Relaxed structures: P63/mmc Mg(0001) on P63/mmc Ta2GaC(0001)

1 cell of Mg(0001) on 1 of Ta2GaC(0001), with [1-210] along [11-20]; the film is strained by −1.4% and −1.4% in the plane and +0.8% along its normal. The learned potential PET-MAD placed the film on the substrate, for up to three pairs of terminations. DFT then relaxed up to 6 Å on each side of the interface, with the rest of the substrate held and the rest of the film rigid, and the same atoms of each slab alone.

The interface (C2Ga2Mg5Ta4), relaxed in r2SCAN+rVV10:
13
Lattice="3.0966 0 0 -1.5483 2.6817 0 0 0 38.4" pbc="T T F"
Ga 0.002 1.788 7.082
Ta 1.55 0.899 9.208
C 0.002 0.003 10.444
Ta 0 1.792 11.701
Ga 1.548 0.894 13.854
Ta -0.011 1.794 16.012
C 3.092 0.003 17.257
Ta 1.546 0.895 18.466
Mg -0.01 1.792 20.91
Mg 1.549 0.888 23.49
Mg 0.007 1.775 26.056
Mg 1.557 0.882 28.669
Mg 0.007 1.776 31.303

The strained slab of P63/mmc Mg(0001) alone (Mg5), relaxed in r2SCAN+rVV10:
5
Lattice="3.0966 0 0 -1.5483 2.6817 0 0 0 24" pbc="T T F"
Mg -0.003 1.77 6.759
Mg 1.546 0.877 9.392
Mg 0.002 1.771 11.993
Mg 1.552 0.878 14.607
Mg 0.002 1.772 17.241

The interface (C2Ga2Mg5Ta4), relaxed in r2SCAN+rVV10:
13
Lattice="3.0966 0 0 -1.5483 2.6817 0 0 0 38.4" pbc="T T F"
Ta 0.004 1.79 7.205
C 0.004 0.001 8.475
Ta 1.55 0.896 9.715
Ga 0 1.788 11.847
Ta 1.56 0.887 13.996
C 3.096 0 15.228
Ta -0.01 1.792 16.452
Ga 1.562 0.884 18.613
Mg 0.003 1.781 20.803
Mg 1.541 0.888 23.395
Mg 0.008 1.77 25.974
Mg 1.558 0.877 28.588
Mg 0.008 1.771 31.222
